Relaxed crystal structures

Cu16Zn7GeSi8S32 (Cm), relaxed in r2SCANh:
{"group": "Cm", "cell": {"a": 17.641, "b": 14.846, "c": 12.231, "beta": 133.52}, "sites": [["Cu", "4b", 0, 0.1223, 0], ["Cu", "4b", 0.0009, 0.1242, 0.5007], ["Cu", "4b", 0.0008, 0.3738, 0.0072], ["Cu", "4b", 0.1731, 0.1256, 0.9222], ["Cu", "4b", 0.1732, 0.3737, 0.4252], ["Cu", "4b", 0.1753, 0.3723, 0.9259], ["Cu", "4b", 0.1767, 0.1256, 0.426], ["Cu", "4b", 0.4994, 0.1251, 0.5009], ["Zn", "2a", 0.414, 0, 0.1684], ["Zn", "2a", 0.9076, 0, 0.6587], ["Zn", "2a", 0.912, 0, 0.1679], ["Zn", "4b", 0.2614, 0.2503, 0.2673], ["Zn", "4b", 0.2607, 0.2508, 0.766], ["Ge", "2a", 0.4356, 0, 0.6961], ["Si", "2a", 0.2495, 0, 0.2509], ["Si", "2a", 0.2531, 0, 0.757], ["Si", "2a", 0.7504, 0, 0.7568], ["Si", "2a", 0.7509, 0, 0.2558], ["Si", "4b", 0.4226, 0.2507, 0.1787], ["Si", "4b", 0.4233, 0.2587, 0.6807], ["S", "2a", 0.2458, 0, 0.0724], ["S", "2a", 0.2507, 0, 0.5784], ["S", "2a", 0.4065, 0, 0.4625], ["S", "2a", 0.411, 0, 0.9718], ["S", "2a", 0.743, 0, 0.5746], ["S", "2a", 0.7436, 0, 0.0733], ["S", "2a", 0.9073, 0, 0.9715], ["S", "2a", 0.9084, 0, 0.4685], ["S", "4b", 0.0016, 0.1233, 0.8144], ["S", "4b", 0.0024, 0.3673, 0.3163], ["S", "4b", 0.0038, 0.1316, 0.3171], ["S", "4b", 0.012, 0.3464, 0.8362], ["S", "4b", 0.1695, 0.3822, 0.7346], ["S", "4b", 0.1705, 0.1177, 0.2331], ["S", "4b", 0.1719, 0.1175, 0.734], ["S", "4b", 0.1718, 0.3824, 0.2374], ["S", "4b", 0.2654, 0.2487, 0.0794], ["S", "4b", 0.2649, 0.2512, 0.5786], ["S", "4b", 0.4265, 0.2523, 0.008], ["S", "4b", 0.4275, 0.2515, 0.5093]]}

PbCu16Zn7Si8S32 (Cm), relaxed in r2SCANh:
{"group": "Cm", "cell": {"a": 17.728, "b": 14.871, "c": 12.275, "beta": 133.61}, "sites": [["Pb", "2a", 0, 0, 0], ["Cu", "4b", 0.0664, 0.1251, 0.3148], ["Cu", "4b", 0.0661, 0.3747, 0.8052], ["Cu", "4b", 0.0667, 0.3782, 0.3063], ["Cu", "4b", 0.0684, 0.1283, 0.8058], ["Cu", "4b", 0.2374, 0.3737, 0.2269], ["Cu", "4b", 0.2406, 0.372, 0.7276], ["Cu", "4b", 0.2416, 0.1274, 0.7325], ["Cu", "4b", 0.2456, 0.1281, 0.2338], ["Zn", "2a", 0.472, 0, 0.961], ["Zn", "2a", 0.4787, 0, 0.474], ["Zn", "2a", 0.9792, 0, 0.4722], ["Zn", "4b", 0.327, 0.2501, 0.0715], ["Zn", "4b", 0.3279, 0.2497, 0.573], ["Si", "2a", 0.3172, 0, 0.0624], ["Si", "2a", 0.3174, 0, 0.5614], ["Si", "2a", 0.8125, 0, 0.0576], ["Si", "2a", 0.8165, 0, 0.5529], ["Si", "4b", 0.4888, 0.2498, 0.4834], ["Si", "4b", 0.4917, 0.2406, 0.9894], ["S", "2a", 0.3086, 0, 0.8796], ["S", "2a", 0.3104, 0, 0.3793], ["S", "2a", 0.4735, 0, 0.2775], ["S", "2a", 0.4747, 0, 0.7732], ["S", "2a", 0.7972, 0, 0.8704], ["S", "2a", 0.8102, 0, 0.3725], ["S", "2a", 0.9729, 0, 0.2711], ["S", "2a", 0.9755, 0, 0.7528], ["S", "4b", 0.0666, 0.3786, 0.119], ["S", "4b", 0.0688, 0.3674, 0.6215], ["S", "4b", 0.0701, 0.1328, 0.6201], ["S", "4b", 0.0873, 0.161, 0.156], ["S", "4b", 0.2358, 0.3809, 0.0397], ["S", "4b", 0.2366, 0.1178, 0.0403], ["S", "4b", 0.238, 0.3829, 0.5386], ["S", "4b", 0.2387, 0.1174, 0.5435], ["S", "4b", 0.3333, 0.25, 0.8864], ["S", "4b", 0.333, 0.2525, 0.3865], ["S", "4b", 0.4925, 0.2473, 0.3129], ["S", "4b", 0.4936, 0.2494, 0.816]]}

Cu16Zn8HfSi7S32 (Cm), relaxed in r2SCANh:
{"group": "Cm", "cell": {"a": 17.798, "b": 14.719, "c": 12.28, "beta": 133.61}, "sites": [["Cu", "4b", 0, 0.1238, 0], ["Cu", "4b", 0.002, 0.1262, 0.502], ["Cu", "4b", 0.3249, 0.1262, 0.5745], ["Cu", "4b", 0.3256, 0.1259, 0.0741], ["Cu", "4b", 0.3271, 0.3719, 0.5814], ["Cu", "4b", 0.3267, 0.3727, 0.0734], ["Cu", "4b", 0.495, 0.1257, 0.9952], ["Cu", "4b", 0.497, 0.125, 0.4962], ["Zn", "2a", 0.0864, 0, 0.8316], ["Zn", "2a", 0.087, 0, 0.3322], ["Zn", "2a", 0.5801, 0, 0.8203], ["Zn", "2a", 0.5833, 0, 0.3345], ["Zn", "4b", 0.2373, 0.2439, 0.2322], ["Zn", "4b", 0.2382, 0.2502, 0.7337], ["Hf", "2a", 0.7503, 0, 0.2426], ["Si", "2a", 0.2461, 0, 0.7407], ["Si", "2a", 0.2473, 0, 0.2418], ["Si", "2a", 0.7474, 0, 0.7447], ["Si", "4b", 0.0763, 0.2494, 0.8209], ["Si", "4b", 0.0776, 0.2503, 0.322], ["S", "2a", 0.0896, 0, 0.5266], ["S", "2a", 0.0911, 0, 0.0277], ["S", "2a", 0.2515, 0, 0.9203], ["S", "2a", 0.2521, 0, 0.4211], ["S", "2a", 0.5756, 0, 0.0048], ["S", "2a", 0.5902, 0, 0.5318], ["S", "2a", 0.7499, 0, 0.9223], ["S", "2a", 0.7509, 0, 0.4368], ["S", "4b", 0.0719, 0.25, 0.9911], ["S", "4b", 0.0747, 0.252, 0.4932], ["S", "4b", 0.2323, 0.2491, 0.9184], ["S", "4b", 0.2336, 0.2503, 0.4198], ["S", "4b", 0.326, 0.1183, 0.7615], ["S", "4b", 0.3288, 0.1161, 0.2634], ["S", "4b", 0.3294, 0.382, 0.7697], ["S", "4b", 0.3363, 0.3655, 0.2677], ["S", "4b", 0.4936, 0.1341, 0.6783], ["S", "4b", 0.4954, 0.3686, 0.6819], ["S", "4b", 0.4957, 0.1319, 0.1819], ["S", "4b", 0.4973, 0.368, 0.183]]}

Cu16CdZn7Si8S32 (Cm), relaxed in r2SCANh:
{"group": "Cm", "cell": {"a": 17.771, "b": 14.694, "c": 12.269, "beta": 133.64}, "sites": [["Cu", "4b", 0, 0.1232, 0], ["Cu", "4b", 0.0001, 0.3752, 0.9971], ["Cu", "4b", 0.0005, 0.1244, 0.5012], ["Cu", "4b", 0.3246, 0.1272, 0.0759], ["Cu", "4b", 0.3269, 0.1266, 0.5772], ["Cu", "4b", 0.3288, 0.3722, 0.5804], ["Cu", "4b", 0.3291, 0.3735, 0.0792], ["Cu", "4b", 0.4985, 0.1268, 0.5011], ["Cd", "2a", 0.5859, 0, 0.332], ["Zn", "2a", 0.0886, 0, 0.8339], ["Zn", "2a", 0.0904, 0, 0.3375], ["Zn", "2a", 0.5886, 0, 0.8355], ["Zn", "4b", 0.2395, 0.2499, 0.7348], ["Zn", "4b", 0.24, 0.2502, 0.2357], ["Si", "2a", 0.2492, 0, 0.2446], ["Si", "2a", 0.2493, 0, 0.7449], ["Si", "2a", 0.7494, 0, 0.7487], ["Si", "2a", 0.7524, 0, 0.2465], ["Si", "4b", 0.0777, 0.247, 0.3221], ["Si", "4b", 0.0791, 0.2501, 0.8246], ["S", "2a", 0.0931, 0, 0.0298], ["S", "2a", 0.0928, 0, 0.5311], ["S", "2a", 0.255, 0, 0.4248], ["S", "2a", 0.2546, 0, 0.9249], ["S", "2a", 0.5913, 0, 0.5416], ["S", "2a", 0.5942, 0, 0.0333], ["S", "2a", 0.7551, 0, 0.9285], ["S", "2a", 0.765, 0, 0.4318], ["S", "4b", 0.0742, 0.2498, 0.4933], ["S", "4b", 0.0748, 0.249, 0.9947], ["S", "4b", 0.2346, 0.2502, 0.4218], ["S", "4b", 0.2349, 0.2511, 0.9215], ["S", "4b", 0.3303, 0.1182, 0.267], ["S", "4b", 0.3298, 0.118, 0.7661], ["S", "4b", 0.3298, 0.3823, 0.7674], ["S", "4b", 0.3315, 0.381, 0.267], ["S", "4b", 0.4913, 0.1407, 0.1734], ["S", "4b", 0.4971, 0.132, 0.6859], ["S", "4b", 0.4984, 0.3677, 0.6851], ["S", "4b", 0.4985, 0.3715, 0.1849]]}

Cu16Zn8TiSi7S32 (Cm), no spin, relaxed in r2SCANh:
{"group": "Cm", "cell": {"a": 17.771, "b": 14.677, "c": 12.263, "beta": 133.63}, "sites": [["Cu", "4b", 0, 0.124, 0], ["Cu", "4b", -0.0003, 0.126, 0.4989], ["Cu", "4b", 0.3257, 0.1263, 0.5751], ["Cu", "4b", 0.3266, 0.1257, 0.0756], ["Cu", "4b", 0.3264, 0.3736, 0.5799], ["Cu", "4b", 0.3274, 0.3721, 0.0758], ["Cu", "4b", 0.4967, 0.124, 0.9961], ["Cu", "4b", 0.4979, 0.1245, 0.4975], ["Zn", "2a", 0.0865, 0, 0.8313], ["Zn", "2a", 0.0871, 0, 0.3325], ["Zn", "2a", 0.583, 0, 0.8264], ["Zn", "2a", 0.5863, 0, 0.3352], ["Zn", "4b", 0.2385, 0.2467, 0.233], ["Zn", "4b", 0.2385, 0.2501, 0.7339], ["Ti", "2a", 0.7504, 0, 0.244], ["Si", "2a", 0.2467, 0, 0.7412], ["Si", "2a", 0.2476, 0, 0.2421], ["Si", "2a", 0.7477, 0, 0.7449], ["Si", "4b", 0.0767, 0.2496, 0.8214], ["Si", "4b", 0.078, 0.2505, 0.3223], ["S", "2a", 0.09, 0, 0.5271], ["S", "2a", 0.0913, 0, 0.0276], ["S", "2a", 0.2519, 0, 0.9208], ["S", "2a", 0.2523, 0, 0.4215], ["S", "2a", 0.5838, 0, 0.0169], ["S", "2a", 0.591, 0, 0.5308], ["S", "2a", 0.7514, 0, 0.9234], ["S", "2a", 0.7525, 0, 0.4307], ["S", "4b", 0.0725, 0.2503, 0.9918], ["S", "4b", 0.0742, 0.2514, 0.493], ["S", "4b", 0.233, 0.2491, 0.9193], ["S", "4b", 0.2342, 0.2506, 0.4205], ["S", "4b", 0.3274, 0.1182, 0.7629], ["S", "4b", 0.3292, 0.1169, 0.2643], ["S", "4b", 0.3296, 0.382, 0.7688], ["S", "4b", 0.3331, 0.3722, 0.2664], ["S", "4b", 0.4949, 0.133, 0.6802], ["S", "4b", 0.4954, 0.3684, 0.6815], ["S", "4b", 0.4964, 0.1314, 0.1823], ["S", "4b", 0.4973, 0.3679, 0.1831]]}

Cu16Zn7SnSi8S32 (Cm), relaxed in r2SCANh:
{"group": "Cm", "cell": {"a": 17.639, "b": 14.899, "c": 12.259, "beta": 133.51}, "sites": [["Cu", "4b", 0, 0.1216, 0], ["Cu", "4b", 0.0005, 0.3743, 0.0113], ["Cu", "4b", 0.0006, 0.1248, 0.5007], ["Cu", "4b", 0.0006, 0.3728, 0.501], ["Cu", "4b", 0.1722, 0.1261, 0.9208], ["Cu", "4b", 0.1744, 0.3732, 0.4271], ["Cu", "4b", 0.1771, 0.1249, 0.4263], ["Cu", "4b", 0.1772, 0.3716, 0.9283], ["Zn", "2a", 0.4133, 0, 0.1689], ["Zn", "2a", 0.9055, 0, 0.6554], ["Zn", "2a", 0.9123, 0, 0.1687], ["Zn", "4b", 0.2607, 0.2504, 0.7664], ["Zn", "4b", 0.2616, 0.25, 0.2681], ["Sn", "2a", 0.4512, 0, 0.7076], ["Si", "2a", 0.2483, 0, 0.2463], ["Si", "2a", 0.2521, 0, 0.7558], ["Si", "2a", 0.7501, 0, 0.7573], ["Si", "2a", 0.751, 0, 0.2564], ["Si", "4b", 0.423, 0.251, 0.1793], ["Si", "4b", 0.4238, 0.2605, 0.6828], ["S", "2a", 0.2434, 0, 0.0671], ["S", "2a", 0.2506, 0, 0.5796], ["S", "2a", 0.4067, 0, 0.45], ["S", "2a", 0.4102, 0, 0.9718], ["S", "2a", 0.7416, 0, 0.5745], ["S", "2a", 0.7432, 0, 0.0735], ["S", "2a", 0.9069, 0, 0.9719], ["S", "2a", 0.9086, 0, 0.4681], ["S", "4b", 0.0004, 0.1209, 0.8131], ["S", "4b", 0.0029, 0.3667, 0.3156], ["S", "4b", 0.0038, 0.1316, 0.3175], ["S", "4b", 0.0174, 0.3381, 0.8487], ["S", "4b", 0.1694, 0.3822, 0.7355], ["S", "4b", 0.1707, 0.1172, 0.2329], ["S", "4b", 0.1716, 0.1176, 0.7338], ["S", "4b", 0.1726, 0.3825, 0.2392], ["S", "4b", 0.2651, 0.2506, 0.5794], ["S", "4b", 0.2661, 0.2478, 0.0809], ["S", "4b", 0.4263, 0.2532, 0.0084], ["S", "4b", 0.4276, 0.2513, 0.5112]]}

Cu16Zn8ZrSi7S32 (Cm), relaxed in r2SCANh:
{"group": "Cm", "cell": {"a": 17.801, "b": 14.729, "c": 12.281, "beta": 133.61}, "sites": [["Cu", "4b", 0, 0.1238, 0], ["Cu", "4b", 0.0019, 0.1264, 0.5016], ["Cu", "4b", 0.3254, 0.1258, 0.0738], ["Cu", "4b", 0.3246, 0.1263, 0.5741], ["Cu", "4b", 0.3265, 0.3726, 0.0734], ["Cu", "4b", 0.3269, 0.372, 0.5814], ["Cu", "4b", 0.4947, 0.1256, 0.9947], ["Cu", "4b", 0.4968, 0.1251, 0.4959], ["Zn", "2a", 0.0862, 0, 0.8314], ["Zn", "2a", 0.0868, 0, 0.3321], ["Zn", "2a", 0.5795, 0, 0.8194], ["Zn", "2a", 0.5831, 0, 0.3346], ["Zn", "4b", 0.2371, 0.2434, 0.2319], ["Zn", "4b", 0.2381, 0.2502, 0.7337], ["Zr", "2a", 0.7506, 0, 0.2424], ["Si", "2a", 0.2459, 0, 0.7404], ["Si", "2a", 0.2471, 0, 0.2416], ["Si", "2a", 0.7472, 0, 0.7448], ["Si", "4b", 0.076, 0.2494, 0.8207], ["Si", "4b", 0.0775, 0.2503, 0.3218], ["S", "2a", 0.0893, 0, 0.5264], ["S", "2a", 0.091, 0, 0.0275], ["S", "2a", 0.2513, 0, 0.9201], ["S", "2a", 0.2519, 0, 0.421], ["S", "2a", 0.574, 0, 0.0027], ["S", "2a", 0.59, 0, 0.5321], ["S", "2a", 0.7496, 0, 0.9224], ["S", "2a", 0.7507, 0, 0.4381], ["S", "4b", 0.0716, 0.25, 0.9908], ["S", "4b", 0.0748, 0.2523, 0.4932], ["S", "4b", 0.232, 0.249, 0.9182], ["S", "4b", 0.2334, 0.2504, 0.4196], ["S", "4b", 0.3256, 0.1183, 0.761], ["S", "4b", 0.3286, 0.1159, 0.2631], ["S", "4b", 0.3293, 0.382, 0.7699], ["S", "4b", 0.3369, 0.3638, 0.2679], ["S", "4b", 0.4933, 0.1343, 0.6779], ["S", "4b", 0.4952, 0.3686, 0.6817], ["S", "4b", 0.4955, 0.1318, 0.1817], ["S", "4b", 0.4973, 0.368, 0.183]]}

Cu16MgZn7Si8S32 (Cm), relaxed in r2SCANh:
{"group": "Cm", "cell": {"a": 17.753, "b": 14.674, "c": 12.253, "beta": 133.63}, "sites": [["Cu", "4b", 0, 0.1241, 0], ["Cu", "4b", 0.0002, 0.1236, 0.5009], ["Cu", "4b", 0, 0.3758, 0.5021], ["Cu", "4b", 0.0008, 0.3747, 0.0006], ["Cu", "4b", 0.1719, 0.1264, 0.4225], ["Cu", "4b", 0.1726, 0.1268, 0.9222], ["Cu", "4b", 0.1727, 0.3738, 0.9231], ["Cu", "4b", 0.1744, 0.3734, 0.4242], ["Mg", "2a", 0.4147, 0, 0.1716], ["Zn", "2a", 0.4119, 0, 0.6667], ["Zn", "2a", 0.9107, 0, 0.1647], ["Zn", "2a", 0.9121, 0, 0.6674], ["Zn", "4b", 0.2606, 0.2499, 0.2655], ["Zn", "4b", 0.2607, 0.2502, 0.766], ["Si", "2a", 0.249, 0, 0.2552], ["Si", "2a", 0.2511, 0, 0.7544], ["Si", "2a", 0.7512, 0, 0.2565], ["Si", "2a", 0.751, 0, 0.7562], ["Si", "4b", 0.4215, 0.2499, 0.6768], ["Si", "4b", 0.4222, 0.2524, 0.1782], ["S", "2a", 0.2415, 0, 0.0743], ["S", "2a", 0.2458, 0, 0.5747], ["S", "2a", 0.4066, 0, 0.4693], ["S", "2a", 0.4078, 0, 0.9657], ["S", "2a", 0.7457, 0, 0.0765], ["S", "2a", 0.7462, 0, 0.5767], ["S", "2a", 0.9074, 0, 0.4712], ["S", "2a", 0.9075, 0, 0.9702], ["S", "4b", 0.0023, 0.1294, 0.3166], ["S", "4b", 0.0028, 0.132, 0.8166], ["S", "4b", 0.0029, 0.3681, 0.8163], ["S", "4b", 0.0062, 0.3624, 0.3226], ["S", "4b", 0.1692, 0.1187, 0.234], ["S", "4b", 0.1702, 0.118, 0.7336], ["S", "4b", 0.1699, 0.3818, 0.2339], ["S", "4b", 0.17, 0.382, 0.7343], ["S", "4b", 0.2653, 0.2495, 0.5792], ["S", "4b", 0.2654, 0.2502, 0.0789], ["S", "4b", 0.4261, 0.2504, 0.0073], ["S", "4b", 0.4259, 0.2505, 0.5067]]}

Cu16HgZn7Si8S32 (Cm), relaxed in r2SCANh:
{"group": "Cm", "cell": {"a": 17.778, "b": 14.691, "c": 12.274, "beta": 133.65}, "sites": [["Cu", "4b", 0, 0.1231, 0], ["Cu", "4b", 0.0002, 0.375, 0.997], ["Cu", "4b", 0.0007, 0.1245, 0.5012], ["Cu", "4b", 0.3248, 0.1275, 0.076], ["Cu", "4b", 0.3268, 0.1267, 0.5772], ["Cu", "4b", 0.3294, 0.3721, 0.5807], ["Cu", "4b", 0.3294, 0.3735, 0.0796], ["Cu", "4b", 0.4982, 0.1274, 0.5015], ["Hg", "2a", 0.5865, 0, 0.3357], ["Zn", "2a", 0.089, 0, 0.8343], ["Zn", "2a", 0.0906, 0, 0.3378], ["Zn", "2a", 0.5887, 0, 0.836], ["Zn", "4b", 0.2401, 0.2502, 0.2359], ["Zn", "4b", 0.2395, 0.25, 0.7348], ["Si", "2a", 0.2494, 0, 0.2447], ["Si", "2a", 0.2494, 0, 0.7451], ["Si", "2a", 0.7498, 0, 0.7495], ["Si", "2a", 0.7524, 0, 0.2462], ["Si", "4b", 0.0779, 0.2472, 0.3223], ["Si", "4b", 0.0793, 0.2501, 0.825], ["S", "2a", 0.0933, 0, 0.0299], ["S", "2a", 0.0929, 0, 0.5312], ["S", "2a", 0.2552, 0, 0.4248], ["S", "2a", 0.2549, 0, 0.9252], ["S", "2a", 0.5907, 0, 0.544], ["S", "2a", 0.5942, 0, 0.0334], ["S", "2a", 0.7554, 0, 0.9291], ["S", "2a", 0.7662, 0, 0.4327], ["S", "4b", 0.0743, 0.25, 0.4934], ["S", "4b", 0.075, 0.2488, 0.9949], ["S", "4b", 0.2347, 0.2503, 0.4219], ["S", "4b", 0.235, 0.2513, 0.9215], ["S", "4b", 0.3305, 0.1182, 0.2671], ["S", "4b", 0.3298, 0.1181, 0.7661], ["S", "4b", 0.3298, 0.3823, 0.7673], ["S", "4b", 0.3316, 0.381, 0.2671], ["S", "4b", 0.491, 0.1409, 0.1727], ["S", "4b", 0.4971, 0.1321, 0.6864], ["S", "4b", 0.4988, 0.3678, 0.6854], ["S", "4b", 0.4987, 0.3714, 0.1851]]}

AgCu15Zn8Si8S32 (P1), relaxed in r2SCANh:
{"group": "P1", "cell": {"a": 11.532, "b": 11.533, "c": 11.532, "alpha": 115.67, "beta": 101.21, "gamma": 111.91}, "sites": [["Ag", "1a", 0.7946, 0.9212, 0.8821], ["Cu", "1a", 0.4599, 0.8361, 0.1253], ["Cu", "1a", 0.5374, 0.9172, 0.6249], ["Cu", "1a", 0.2129, 0.8377, 0.8778], ["Cu", "1a", 0.2906, 0.916, 0.3783], ["Cu", "1a", 0.9606, 0.8335, 0.6196], ["Cu", "1a", 0.0409, 0.9175, 0.1275], ["Cu", "1a", 0.7117, 0.8374, 0.3779], ["Cu", "1a", 0.2902, 0.4148, 0.8773], ["Cu", "1a", 0.9641, 0.3449, 0.1271], ["Cu", "1a", 0.0372, 0.4161, 0.6245], ["Cu", "1a", 0.7113, 0.3363, 0.8783], ["Cu", "1a", 0.7894, 0.4164, 0.3786], ["Cu", "1a", 0.4591, 0.3368, 0.6252], ["Cu", "1a", 0.5393, 0.4165, 0.1283], ["Cu", "1a", 0.2109, 0.3369, 0.3762], ["Zn", "1a", 0.3267, 0.0729, 0.7473], ["Zn", "1a", 0.4208, 0.1675, 0.2461], ["Zn", "1a", 0.8253, 0.0724, 0.2509], ["Zn", "1a", 0.9269, 0.1762, 0.7452], ["Zn", "1a", 0.8244, 0.5667, 0.7434], ["Zn", "1a", 0.9253, 0.6715, 0.2459], ["Zn", "1a", 0.3255, 0.5726, 0.2467], ["Zn", "1a", 0.421, 0.6679, 0.747], ["Si", "1a", 0.1688, 0.1642, 0.9954], ["Si", "1a", 0.5843, 0.0843, 1.0003], ["Si", "1a", 0.6633, 0.1597, 0.4965], ["Si", "1a", 0.0857, 0.0817, 0.4957], ["Si", "1a", 0.6642, 0.6569, 0.9976], ["Si", "1a", 0.0861, 0.5823, 0.9962], ["Si", "1a", 0.1652, 0.6616, 0.4965], ["Si", "1a", 0.5814, 0.5775, 0.493], ["S", "1a", 0.3262, 0.2625, 0.9398], ["S", "1a", 0.4301, 0.8678, 0.9395], ["S", "1a", 0.1621, 0.8319, 0.6715], ["S", "1a", 0.5862, 0.2608, 0.1741], ["S", "1a", 0.4643, 0.019, 0.319], ["S", "1a", 0.7873, 0.1216, 0.0732], ["S", "1a", 0.2002, 0.0207, 0.0537], ["S", "1a", 0.549, 0.1041, 0.8214], ["S", "1a", 0.8193, 0.2595, 0.4401], ["S", "1a", 0.9289, 0.8674, 0.436], ["S", "1a", 0.6603, 0.8298, 0.1704], ["S", "1a", 0.092, 0.2629, 0.6693], ["S", "1a", 0.9772, 0.0286, 0.8122], ["S", "1a", 0.2848, 0.1039, 0.5559], ["S", "1a", 0.7022, 0.0212, 0.5568], ["S", "1a", 0.0479, 0.1042, 0.3187], ["S", "1a", 0.8232, 0.747, 0.9415], ["S", "1a", 0.9294, 0.3683, 0.9373], ["S", "1a", 0.6584, 0.3288, 0.6708], ["S", "1a", 0.0912, 0.7607, 0.1714], ["S", "1a", 0.9651, 0.5235, 0.3213], ["S", "1a", 0.2849, 0.6035, 0.0554], ["S", "1a", 0.701, 0.5181, 0.0582], ["S", "1a", 0.0493, 0.6048, 0.8193], ["S", "1a", 0.3199, 0.7588, 0.4373], ["S", "1a", 0.4268, 0.3639, 0.4366], ["S", "1a", 0.1607, 0.3311, 0.1694], ["S", "1a", 0.5749, 0.7498, 0.6593], ["S", "1a", 0.4654, 0.52, 0.82], ["S", "1a", 0.7834, 0.6049, 0.557], ["S", "1a", 0.1996, 0.5196, 0.5543], ["S", "1a", 0.5477, 0.604, 0.3188]]}
